Relaxed structures from a DFT study of N on O's site in amorphous In-Ga-Zn oxide (In:Ga:Zn = 1:3:2)

They can include metastable forms and reference structures, such as a clean host or a free molecule. Learned potentials proposed many of the starting structures, and made any amorphous part.

A periodic cell (Ga36In12NO95Zn24, charge +1), relaxed in r2SCAN:
168
Lattice="12.9295 0 0 0 12.9295 0 0 0 12.9295" pbc="T T T"
Zn 10.408 0.644 -0.001
Ga 4.107 6.64 0.075
O 1.752 11.44 0.166
Ga 1.137 7.663 0.299
O 6.751 1.883 0.4
O 5.635 7.592 0.513
O 2.105 2.042 0.581
Ga 3.904 1.959 0.65
O 4.693 10.441 0.756
O 4.259 0.152 0.942
In 8.248 3.433 0.921
O 6.321 4.994 0.993
O 0.422 6.154 1.012
Ga 7.332 6.659 0.977
In 11.258 6.11 1.284
O 3.339 5.653 1.428
Ga 11.039 9.716 1.395
O 10.324 12.587 1.643
O 0.282 0.614 1.736
O 7.253 12.159 1.684
O 8.944 5.212 1.789
O 1.537 8.735 1.759
Ga 1.329 10.594 1.761
Ga 6.815 1.023 2.038
O 12.413 10.796 2.048
O 4.453 2.964 2.119
Ga 4.822 4.762 2.081
O 10.81 7.98 2.087
O 9.336 10 2.122
Ga 1.341 1.998 2.267
Zn 1.506 5.201 2.295
Ga 8.906 11.714 2.447
O 8.288 2.023 2.54
O 7.471 7.677 2.511
In 4.954 11.643 2.524
Ga 11.912 12.677 2.65
O 0.693 3.564 2.841
O 2.668 11.359 2.853
Ga 9.126 8.344 3.083
O 11.328 5.196 3.156
O 5.629 0.651 3.433
Ga 2.209 8.021 3.378
Zn 5.693 7.598 3.478
O 3.975 8.408 3.532
Ga 9.379 5.032 3.597
O 5.266 5.644 3.581
O 2.338 1.312 3.733
O 11.209 1.288 3.718
Zn 4.116 2.003 3.811
Zn 11.939 3.376 3.831
O 1.581 6.378 3.941
Ga 9.362 1.506 4.004
O 9.066 12.439 4.113
Ga 1.868 12.482 4.087
O 9.518 6.805 4.26
O 5.439 10.73 4.297
O 0.018 12.401 4.294
O 9.86 3.442 4.46
O 1.617 9.333 4.532
Zn 11.536 6.516 4.59
O 8.945 9.42 4.668
In 3.623 9.94 5.043
O 7.874 4.898 5.104
Zn 6.991 9.867 5.113
In 5.82 4.558 5.176
Zn 6.268 1.114 5.317
O 6.458 7.97 5.289
Ga 12.106 0.749 5.444
O 8.094 1.694 5.404
O 4.999 2.703 5.371
Zn 8.002 6.85 5.548
O 12.452 2.646 5.644
O 2.715 11.868 5.616
Ga 1.405 5.804 5.707
O 12.535 5.328 5.847
O 11.626 8.056 5.805
Ga 9.406 11.723 5.815
Zn 0.404 9.017 5.897
Ga 8.572 3.36 6.039
Ga 9.976 8.855 6.099
O 2.34 4.336 6.246
O 10.57 0.166 6.293
O 7.666 11.27 6.324
Zn 5.175 7.553 6.75
O 0.554 0.543 6.801
In 1.35 2.53 6.781
O 5.113 5.549 6.804
O 3.825 8.888 6.811
Ga 11.641 3.905 6.9
O 1.149 7.264 6.927
O 10.345 10.469 6.86
O 8.982 7.642 7.044
Ga 1.457 11.873 6.992
O 5.89 0.582 7.189
O 9.995 2.958 7.215
O 0.38 10.411 7.239
Zn 3.93 3.966 7.332
O 7.402 3.633 7.59
O 10.672 5.344 7.598
In 12.08 6.803 7.692
Zn 4 0.453 7.771
Zn 9.909 1.146 7.794
Ga 6.969 12.071 7.786
O 3.085 2.186 7.885
Zn 2.467 8.251 7.999
O 0.016 3.381 8.21
Zn 6.336 5.3 8.424
O 6.254 7.536 8.374
O 2.66 12.071 8.368
Zn 6.558 2.071 8.454
Zn 9.256 4.405 8.512
O 8.394 0.014 8.572
Ga 8.119 7.601 8.634
In 11.645 10.434 8.565
O 5.876 11.09 8.904
O 4.836 4.201 9.132
N 11.578 8.343 9.144
O 8.112 5.859 9.319
O 3.258 7.017 9.424
Zn 6.09 9.184 9.465
O 4.748 0.884 9.642
O 10.7 0.925 9.553
O 2.128 9.412 9.642
O 12.883 5.962 9.695
O 8.03 9.031 9.737
Ga 0.472 4.223 9.796
Ga 1.946 11.262 9.881
O 0.097 11.546 9.929
Ga 3.664 5.347 10.002
In 3.162 2.185 10.14
O 2.279 4.104 10.126
O 10.478 7.766 10.138
O 10.274 10.946 10.112
Ga 9.427 12.563 10.078
In 12.628 0.953 10.23
Ga 4.993 12.052 10.178
O 7.125 2.019 10.271
O 9.931 3.919 10.287
Ga 12.334 7.41 10.655
Ga 3.259 8.409 10.663
O 1.677 0.86 10.768
Zn 8.746 2.532 11.021
O 12.655 3.051 11.034
O 4.942 9.075 11.021
O 3.442 11.512 11.004
In 9.029 5.715 11.217
In 9.142 9.167 11.459
Zn 11.796 11.159 11.534
Ga 6.076 1.381 11.604
O 4.554 5.552 11.599
Ga 11.126 3.697 11.723
O 5.934 12.486 11.697
O 8.875 0.07 11.77
O 4.573 2.528 11.905
O 7.772 4.165 11.92
Zn 5.868 4.258 12.007
O 12.887 8.326 12.05
O 12.076 0.092 12.086
O 10.937 5.457 12.275
O 2.766 7.696 12.313
O 7.441 9.97 12.445
O 8.455 7.222 12.495
O 10.731 9.951 12.556
Zn 7.536 11.86 12.62
O 10.006 2.585 12.737
Ga 5.771 9.286 12.691
Zn 1.018 0.416 12.805
Ga 3.572 11.663 12.842

A periodic cell (Ga36In12NO95Zn24, charge +1), relaxed in HSE06:
168
Lattice="12.9295 0 0 0 12.9295 0 0 0 12.9295" pbc="T T T"
Zn 10.405 0.624 0.001
Ga 4.116 6.64 0.086
O 1.758 11.44 0.177
Ga 1.156 7.674 0.291
O 6.74 1.87 0.4
O 5.637 7.595 0.514
O 2.102 2.028 0.589
Ga 3.896 1.947 0.653
O 4.702 10.446 0.758
O 4.255 0.143 0.939
In 8.247 3.404 0.929
O 6.276 5.005 0.987
O 0.43 6.169 0.996
Ga 7.328 6.636 0.993
In 11.287 6.127 1.273
O 3.335 5.664 1.435
Ga 11.033 9.721 1.391
O 0.261 0.63 1.734
O 7.273 12.152 1.678
O 10.328 12.582 1.656
O 8.863 5.189 1.8
O 1.54 8.735 1.759
Ga 1.325 10.59 1.762
Ga 6.813 1.001 2.029
O 12.412 10.791 2.043
O 4.434 2.966 2.11
Ga 4.803 4.761 2.089
O 10.794 7.979 2.061
O 9.347 10.005 2.137
Ga 1.334 1.997 2.267
Zn 1.499 5.204 2.289
O 8.282 2.001 2.535
O 7.469 7.678 2.506
In 4.929 11.636 2.529
Ga 8.911 11.716 2.459
Ga 11.912 12.681 2.654
O 0.686 3.563 2.83
O 2.658 11.363 2.847
O 11.3 5.198 3.121
Ga 9.118 8.342 3.075
O 5.63 0.633 3.42
Ga 2.208 8.021 3.38
Zn 5.687 7.588 3.489
O 3.969 8.404 3.54
Ga 9.36 5.033 3.58
O 5.268 5.628 3.585
O 2.34 1.302 3.717
O 11.204 1.29 3.726
Zn 4.123 1.992 3.794
Zn 11.933 3.385 3.827
O 1.581 6.381 3.938
Ga 9.361 1.51 4.001
O 9.071 12.439 4.123
Ga 1.867 12.48 4.087
O 9.514 6.798 4.245
O 5.42 10.723 4.289
O 0.018 12.41 4.284
O 9.848 3.451 4.442
O 1.62 9.325 4.534
Zn 11.512 6.512 4.582
O 8.935 9.402 4.664
In 3.619 9.924 5.049
O 7.868 4.9 5.111
Zn 6.989 9.881 5.112
In 5.824 4.556 5.176
Zn 6.278 1.125 5.317
O 5.022 2.703 5.337
O 6.462 7.977 5.288
Ga 12.114 0.761 5.437
O 8.104 1.706 5.404
Zn 8.01 6.861 5.543
O 12.46 2.653 5.646
O 2.71 11.849 5.603
Ga 1.387 5.805 5.698
O 12.521 5.329 5.817
O 11.618 8.06 5.801
Ga 9.412 11.743 5.828
Zn 0.39 9.032 5.89
Ga 8.583 3.372 6.033
Ga 9.974 8.864 6.094
O 10.589 0.171 6.298
O 2.324 4.346 6.251
O 7.673 11.283 6.332
O 0.585 0.558 6.767
In 1.35 2.542 6.792
O 5.125 5.546 6.794
Zn 5.197 7.556 6.754
O 3.82 8.866 6.801
O 10.352 10.475 6.846
Ga 11.656 3.92 6.896
O 1.134 7.258 6.923
O 8.988 7.652 7.045
Ga 1.466 11.883 6.984
O 5.902 0.595 7.205
O 10.01 2.98 7.202
O 0.376 10.434 7.227
Zn 3.908 4.009 7.354
O 7.433 3.648 7.597
O 10.707 5.352 7.622
In 12.08 6.825 7.69
Zn 4.005 0.48 7.794
Zn 9.94 1.167 7.79
Ga 6.978 12.084 7.794
O 3.079 2.205 7.897
Zn 2.474 8.222 7.999
O 0.03 3.409 8.203
Zn 6.613 2.076 8.444
Zn 6.342 5.309 8.426
O 6.28 7.54 8.377
O 2.663 12.073 8.363
Zn 9.282 4.417 8.524
O 8.408 0.03 8.566
Ga 8.141 7.599 8.641
In 11.655 10.437 8.55
O 5.894 11.102 8.916
O 4.829 4.237 9.132
N 11.586 8.359 9.129
O 8.134 5.869 9.338
O 3.26 7.011 9.439
O 10.725 0.921 9.544
Zn 6.121 9.187 9.481
O 2.144 9.4 9.638
O 4.714 0.873 9.672
O 12.903 5.978 9.699
Ga 0.468 4.234 9.8
O 8.056 9.015 9.756
Ga 1.951 11.241 9.864
O 0.112 11.538 9.921
Ga 3.655 5.346 10.027
In 3.142 2.183 10.147
O 2.274 4.1 10.136
O 10.528 7.804 10.109
O 10.298 10.958 10.083
Ga 9.447 12.565 10.061
Ga 4.982 12.043 10.184
In 12.625 0.946 10.254
O 7.105 2.01 10.277
O 9.9 3.901 10.31
Ga 12.378 7.45 10.622
Ga 3.274 8.407 10.665
O 1.66 0.883 10.773
Zn 8.724 2.508 11.049
O 12.63 3.063 11.021
O 4.952 9.077 11.024
O 3.433 11.5 11.005
In 8.994 5.676 11.246
In 9.135 9.129 11.486
Zn 11.792 11.142 11.513
Ga 6.051 1.371 11.598
O 4.543 5.547 11.614
O 8.884 0.061 11.748
Ga 11.106 3.684 11.731
O 5.928 12.48 11.695
O 4.559 2.518 11.911
O 7.751 4.141 11.948
Zn 5.84 4.236 12.039
O 12.917 8.333 12.036
O 12.072 0.073 12.085
O 10.888 5.422 12.315
O 2.783 7.702 12.316
O 7.442 9.963 12.44
O 8.441 7.2 12.495
O 10.721 9.933 12.549
Zn 7.535 11.857 12.61
O 9.996 2.568 12.748
Ga 5.774 9.284 12.698
Zn 1.011 0.405 12.817
Ga 3.572 11.654 12.842

A periodic cell (Ga36In12NO95Zn24, net moment 1 μB), relaxed in r2SCAN:
168
Lattice="12.9295 0 0 0 12.9295 0 0 0 12.9295" pbc="T T T"
Ga 4.046 6.62 0.081
O 1.771 11.447 0.099
Ga 1.068 7.729 0.161
O 6.786 1.886 0.427
O 2.098 2.043 0.524
Ga 3.899 1.962 0.622
O 5.522 7.564 0.645
O 4.665 10.453 0.752
O 4.261 0.163 0.923
In 8.332 3.382 0.885
O 0.418 6.211 0.93
O 6.202 4.957 0.985
Ga 7.249 6.548 1.127
In 11.31 6.132 1.342
O 3.291 5.62 1.425
Ga 11.016 9.749 1.372
O 10.324 12.567 1.642
O 0.282 0.617 1.698
O 1.529 8.753 1.659
Ga 1.33 10.608 1.694
O 7.256 12.15 1.684
O 8.725 5.144 1.921
O 12.418 10.805 2.012
Ga 6.847 1.018 2.053
O 4.388 2.949 2.113
Ga 4.763 4.741 2.121
O 10.785 7.997 2.066
O 9.319 9.997 2.131
Ga 1.33 2.021 2.206
Zn 1.486 5.213 2.207
In 4.967 11.653 2.498
Ga 8.904 11.714 2.46
O 8.324 2.003 2.552
O 7.431 7.67 2.582
Ga 11.913 12.688 2.623
O 0.645 3.586 2.748
O 2.662 11.384 2.781
Ga 9.106 8.33 3.088
O 11.264 5.17 3.171
Ga 2.205 8.046 3.278
O 5.635 0.653 3.421
Zn 5.665 7.571 3.53
O 3.969 8.409 3.486
O 5.245 5.602 3.625
O 2.307 1.342 3.681
O 11.224 1.316 3.696
Ga 9.304 5.008 3.664
Zn 4.1 1.992 3.8
Zn 11.924 3.371 3.79
O 1.584 6.399 3.838
Ga 9.377 1.529 4.033
Ga 1.866 12.503 4.012
O 9.108 12.453 4.118
O 9.51 6.797 4.28
O 5.464 10.715 4.254
O 0.018 12.415 4.264
O 1.628 9.366 4.43
O 9.845 3.438 4.538
Zn 11.505 6.494 4.606
O 8.936 9.389 4.664
In 3.633 9.945 4.986
Zn 7.005 9.861 5.102
O 7.87 4.923 5.175
Zn 6.275 1.128 5.305
O 4.991 2.684 5.339
In 5.819 4.548 5.256
O 6.45 7.972 5.325
Ga 12.126 0.772 5.42
O 8.111 1.674 5.434
O 2.792 11.929 5.511
O 12.434 2.676 5.626
Ga 1.476 5.823 5.598
Zn 8.021 6.891 5.601
O 11.654 8.076 5.736
O 12.614 5.341 5.787
Zn 0.411 9.049 5.795
Ga 9.428 11.784 5.831
Ga 8.51 3.352 6.112
Ga 10.008 8.871 6.083
O 2.383 4.345 6.164
O 10.588 0.249 6.311
O 7.703 11.254 6.313
O 0.608 0.594 6.743
O 10.443 10.515 6.742
In 1.343 2.595 6.767
Ga 11.634 3.951 6.831
O 1.27 7.286 6.801
Zn 5.201 7.603 6.82
O 3.861 8.954 6.776
O 5.095 5.595 6.854
Ga 1.565 11.948 6.901
O 5.894 0.535 7.143
O 8.991 7.724 7.094
O 0.503 10.493 7.071
O 9.94 3.072 7.312
Zn 3.909 4.022 7.354
O 10.723 5.469 7.439
O 7.159 3.556 7.469
In 12.256 6.812 7.627
Zn 4.022 0.52 7.707
Zn 9.914 1.221 7.827
Ga 6.996 12.067 7.763
O 3.076 2.234 7.868
Zn 2.494 8.314 7.946
O 12.926 3.468 8.172
O 2.741 12.112 8.297
Zn 6.359 5.239 8.428
O 6.269 7.604 8.433
In 11.801 10.564 8.397
Zn 6.441 2.059 8.484
O 8.454 12.91 8.516
Zn 9.471 4.607 8.569
Ga 8.128 7.611 8.697
N 12.022 8.512 8.875
O 5.94 11.114 8.938
O 4.804 4.193 9.161
O 8.101 5.813 9.28
O 3.258 7.037 9.369
O 4.788 0.959 9.57
O 10.679 0.994 9.601
Zn 6.152 9.227 9.563
O 2.207 9.47 9.58
O 12.773 6.006 9.709
Ga 0.412 4.284 9.799
O 8.084 9.022 9.839
Ga 2.022 11.316 9.816
O 0.193 11.625 9.835
O 10.454 10.98 9.933
Ga 3.638 5.38 9.994
Ga 9.471 12.502 10.024
In 3.182 2.249 10.122
O 2.236 4.152 10.094
Ga 5.042 12.136 10.146
In 12.645 0.928 10.218
O 7.179 1.939 10.252
O 10.013 3.972 10.312
Ga 12.052 7.555 10.54
Ga 3.263 8.411 10.626
O 1.713 0.899 10.73
O 10.227 7.39 10.717
Zn 8.778 2.59 10.898
O 12.672 3.037 11.023
O 3.492 11.574 10.957
O 4.937 9.045 11.064
In 9.068 5.729 11.304
Zn 11.807 11.066 11.433
Ga 6.148 1.408 11.647
O 4.526 5.565 11.59
In 9.052 8.925 11.679
O 5.94 12.518 11.702
O 8.893 12.783 11.729
Ga 11.139 3.584 11.781
O 4.607 2.528 11.894
O 7.771 4.135 11.908
O 12.866 8.427 11.897
O 12.103 0.005 12.047
Zn 5.869 4.3 12.019
O 2.73 7.67 12.25
O 7.379 9.884 12.546
O 10.648 9.99 12.542
O 9.956 2.416 12.648
O 10.755 5.154 12.603
O 8.271 7.106 12.642
Zn 7.512 11.768 12.602
Zn 1.026 0.402 12.763
Zn 10.39 0.488 12.849
Ga 5.709 9.211 12.767
Ga 3.595 11.684 12.801

A periodic cell (Ga36In12NO95Zn24, net moment 1 μB), relaxed in HSE06:
168
Lattice="12.9295 0 0 0 12.9295 0 0 0 12.9295" pbc="T T T"
Ga 4.056 6.619 0.084
O 1.779 11.45 0.108
Ga 1.085 7.733 0.151
O 6.784 1.889 0.435
O 2.095 2.035 0.532
Ga 3.891 1.958 0.623
O 5.515 7.58 0.646
O 4.676 10.468 0.752
O 4.26 0.163 0.92
In 8.353 3.359 0.887
O 0.422 6.22 0.917
O 6.149 4.99 0.973
Ga 7.235 6.538 1.131
In 11.336 6.146 1.334
O 3.281 5.63 1.424
Ga 11.013 9.752 1.37
O 10.333 12.563 1.649
O 0.267 0.63 1.697
O 1.53 8.751 1.656
Ga 1.329 10.604 1.692
O 7.276 12.149 1.68
O 8.647 5.106 1.942
Ga 6.855 1.004 2.047
O 10.771 7.994 2.044
O 12.42 10.799 2.007
O 4.371 2.958 2.104
Ga 4.74 4.747 2.123
O 9.332 10.002 2.148
Ga 1.326 2.019 2.208
Zn 1.48 5.214 2.202
O 8.338 1.979 2.541
In 4.95 11.654 2.5
Ga 8.913 11.718 2.467
O 7.431 7.67 2.575
Ga 11.917 12.69 2.625
O 0.644 3.583 2.746
O 2.655 11.386 2.776
O 11.242 5.174 3.145
Ga 9.1 8.329 3.081
Ga 2.202 8.045 3.276
O 5.641 0.644 3.409
Zn 5.66 7.57 3.53
O 3.96 8.409 3.487
O 5.238 5.598 3.623
O 2.317 1.331 3.665
O 11.224 1.317 3.704
Ga 9.291 5.005 3.652
Zn 4.111 1.988 3.782
Zn 11.922 3.383 3.792
O 1.589 6.4 3.838
Ga 9.382 1.531 4.03
Ga 1.866 12.501 4.01
O 9.118 12.45 4.124
O 5.444 10.711 4.243
O 9.502 6.788 4.266
O 0.02 12.423 4.255
O 1.626 9.355 4.431
O 9.838 3.443 4.525
Zn 11.481 6.49 4.607
O 8.929 9.37 4.666
In 3.627 9.932 4.983
Zn 7.001 9.874 5.101
In 5.823 4.555 5.24
O 7.865 4.919 5.183
Zn 6.283 1.141 5.308
O 5.013 2.695 5.31
O 6.451 7.978 5.317
Ga 12.132 0.78 5.414
O 8.12 1.681 5.427
O 2.781 11.906 5.501
O 12.438 2.68 5.632
Ga 1.457 5.822 5.592
Zn 8.024 6.901 5.592
O 11.644 8.076 5.741
O 12.599 5.338 5.764
Zn 0.399 9.059 5.79
Ga 9.438 11.789 5.837
Ga 8.517 3.355 6.109
Ga 10.003 8.874 6.087
O 2.366 4.352 6.17
O 10.605 0.245 6.314
O 7.713 11.264 6.319
O 0.633 0.605 6.712
O 10.443 10.513 6.742
In 1.34 2.603 6.777
Ga 11.644 3.96 6.835
O 5.119 5.585 6.843
O 1.253 7.275 6.803
Zn 5.218 7.604 6.819
O 3.848 8.927 6.754
Ga 1.565 11.951 6.894
O 5.898 0.537 7.15
O 8.99 7.723 7.095
O 0.49 10.509 7.063
O 9.953 3.086 7.302
Zn 3.897 4.045 7.357
O 7.19 3.544 7.487
O 10.752 5.473 7.463
In 12.259 6.822 7.633
Zn 4.021 0.532 7.719
Zn 9.938 1.233 7.821
Ga 7.006 12.077 7.767
O 3.07 2.244 7.868
Zn 2.503 8.288 7.946
O 0.009 3.486 8.167
O 2.74 12.11 8.288
Zn 6.37 5.213 8.424
O 6.277 7.634 8.43
In 11.808 10.559 8.394
O 8.458 0 8.518
Zn 6.467 2.045 8.49
Zn 9.485 4.616 8.578
Ga 8.123 7.607 8.695
N 12.012 8.512 8.88
O 5.958 11.133 8.951
O 4.793 4.211 9.155
O 8.103 5.818 9.286
O 3.258 7.03 9.38
O 4.772 0.959 9.578
O 10.707 0.987 9.586
Zn 6.18 9.243 9.58
O 2.229 9.463 9.575
O 12.781 6.011 9.71
Ga 0.414 4.288 9.802
Ga 2.03 11.299 9.801
O 0.208 11.621 9.825
O 8.11 8.999 9.855
O 10.471 10.998 9.909
Ga 3.633 5.377 10.008
Ga 9.487 12.513 10.012
In 3.173 2.249 10.118
O 2.236 4.147 10.1
In 12.647 0.918 10.232
Ga 5.038 12.143 10.151
O 7.166 1.944 10.271
O 9.996 3.981 10.33
Ga 12.048 7.547 10.546
Ga 3.277 8.407 10.626
O 1.701 0.928 10.727
O 10.239 7.366 10.773
Zn 8.757 2.606 10.922
O 12.651 3.05 11.014
O 3.487 11.583 10.955
O 4.943 9.054 11.065
In 9.058 5.723 11.321
Zn 11.797 11.057 11.422
O 4.522 5.565 11.593
Ga 6.138 1.407 11.66
In 9.046 8.896 11.702
O 5.939 12.522 11.701
O 8.907 12.768 11.716
Ga 11.129 3.588 11.788
O 4.6 2.52 11.898
O 7.766 4.138 11.938
O 12.882 8.415 11.887
Zn 5.856 4.29 12.04
O 12.103 12.923 12.042
O 2.744 7.674 12.249
O 7.38 9.879 12.535
O 10.643 9.97 12.54
O 9.955 2.408 12.648
O 8.252 7.092 12.646
Zn 7.515 11.763 12.593
O 10.72 5.125 12.652
Zn 1.021 0.397 12.773
Zn 10.39 0.477 12.849
Ga 5.709 9.217 12.768
Ga 3.596 11.685 12.799

A periodic cell (Ga36In12NO95Zn24, charge -1), relaxed in r2SCAN:
168
Lattice="12.9295 0 0 0 12.9295 0 0 0 12.9295" pbc="T T T"
O 10.42 4.676 0.048
Ga 4.036 6.57 0.018
Ga 1.089 7.917 0.021
O 1.799 11.477 0.14
O 6.808 1.941 0.473
O 2.063 2.065 0.549
Ga 3.864 1.983 0.644
O 0.324 6.372 0.669
O 5.414 7.588 0.695
In 8.578 3.331 0.829
O 4.678 10.493 0.771
O 5.913 5.055 0.898
O 4.246 0.195 0.958
In 11.2 6.343 0.976
Ga 7.13 6.465 1.189
O 3.137 5.65 1.348
Ga 10.976 9.863 1.443
O 1.553 8.8 1.602
O 0.288 0.63 1.748
Ga 1.352 10.651 1.738
O 7.224 12.193 1.716
O 10.34 12.489 1.671
O 8.338 5.035 2.022
Zn 1.289 5.327 2.029
O 10.743 8.075 2.048
Ga 6.887 1.086 2.088
O 4.294 2.982 2.149
Ga 4.577 4.786 2.117
O 9.235 10.036 2.14
O 12.44 10.826 2.08
Ga 1.298 2.071 2.24
O 8.449 1.966 2.509
In 4.994 11.711 2.512
Ga 8.865 11.756 2.518
O 7.378 7.705 2.551
O 0.614 3.665 2.696
Ga 11.92 12.696 2.676
O 2.687 11.424 2.826
O 11.18 5.339 2.886
Ga 9.052 8.358 3.071
Ga 2.189 8.055 3.227
O 3.939 8.459 3.446
O 5.659 0.745 3.456
Zn 5.632 7.645 3.495
Ga 9.33 5.045 3.558
O 5.137 5.672 3.585
O 11.227 1.237 3.744
O 2.291 1.399 3.727
O 1.505 6.426 3.741
Zn 4.092 2.049 3.853
Zn 11.987 3.672 3.862
Ga 9.432 1.581 4.049
Ga 1.881 12.548 4.048
O 9.457 6.814 4.223
O 9.045 12.481 4.174
O 5.46 10.744 4.264
O 0.052 12.402 4.32
Zn 11.495 6.591 4.395
O 1.604 9.373 4.384
O 9.953 3.522 4.471
O 8.919 9.393 4.666
In 3.608 9.963 4.96
Zn 7.001 9.88 5.121
In 5.835 4.649 5.169
O 7.885 4.925 5.205
Zn 6.299 1.202 5.338
O 6.423 7.985 5.305
Ga 12.126 0.759 5.448
O 8.125 1.787 5.393
O 4.996 2.783 5.391
O 12.526 5.188 5.408
Ga 1.376 5.755 5.488
O 2.785 11.94 5.548
O 12.48 2.629 5.62
Zn 8.003 6.909 5.556
O 11.646 8.062 5.656
Zn 0.376 9.043 5.731
Ga 9.441 11.788 5.866
O 2.361 4.335 6.103
Ga 10.024 8.871 6.07
Ga 8.528 3.409 6.157
O 10.569 0.275 6.337
O 7.721 11.232 6.365
Ga 11.684 3.982 6.742
O 1.184 7.177 6.747
O 3.824 8.888 6.706
O 10.492 10.512 6.709
O 0.579 0.558 6.828
In 1.347 2.572 6.785
O 5.174 5.599 6.86
Zn 5.242 7.627 6.869
Ga 1.532 11.906 6.932
O 8.978 7.714 7.034
O 5.917 0.545 7.146
O 0.534 10.398 7.092
Zn 3.967 3.961 7.223
O 10.003 3.101 7.288
O 10.831 5.491 7.395
O 7.257 3.538 7.58
Zn 4.027 0.472 7.678
In 12.235 6.926 7.743
O 3.1 2.203 7.824
Ga 7.033 12.099 7.794
Zn 9.96 1.253 7.868
Zn 2.457 8.226 7.862
O 0.037 3.586 8.124
O 2.773 12.063 8.281
Zn 6.439 5.197 8.412
O 6.371 7.675 8.444
In 11.815 10.37 8.439
O 8.517 12.905 8.523
Zn 6.364 2.104 8.552
Zn 9.621 4.635 8.583
Ga 8.229 7.609 8.677
N 11.518 8.396 8.964
O 6.061 11.116 9.026
O 4.848 4.114 9.089
O 8.228 5.83 9.308
O 3.341 6.982 9.253
O 4.776 0.93 9.545
O 2.306 9.402 9.494
O 10.68 1.034 9.664
Zn 6.338 9.229 9.682
Ga 0.41 4.311 9.812
O 12.803 6.048 9.835
Ga 2.087 11.219 9.784
O 0.279 11.554 9.805
Ga 3.673 5.32 9.901
O 2.252 4.125 10.048
O 8.268 8.846 10.006
O 10.582 11.028 9.97
Ga 9.516 12.465 10.038
In 3.177 2.219 10.099
In 12.66 0.788 10.231
Ga 5.073 12.136 10.173
O 7.169 1.871 10.283
O 10.037 3.995 10.354
Ga 3.363 8.344 10.528
Ga 12.032 7.656 10.588
O 1.72 0.902 10.759
Zn 8.799 2.529 10.834
O 12.682 3.024 11.011
O 3.518 11.537 10.959
O 4.996 9.019 11.056
In 9.034 5.657 11.38
Zn 11.999 10.831 11.439
O 4.541 5.558 11.496
Ga 6.177 1.41 11.733
O 10.597 7.154 11.718
O 0.074 8.788 11.724
O 8.861 12.661 11.725
Ga 11.134 3.447 11.804
O 5.901 12.526 11.767
O 4.597 2.5 11.908
O 7.747 4.064 11.923
In 9.074 8.823 11.921
Zn 5.846 4.257 12.03
O 2.745 7.658 12.146
O 12.164 12.785 12.061
O 9.957 2.168 12.502
O 7.35 9.842 12.583
O 10.622 10.039 12.607
Zn 7.475 11.724 12.638
O 8.128 7.012 12.671
Zn 10.414 0.256 12.806
Zn 1.023 0.408 12.803
Ga 5.666 9.196 12.805
Ga 3.616 11.714 12.805
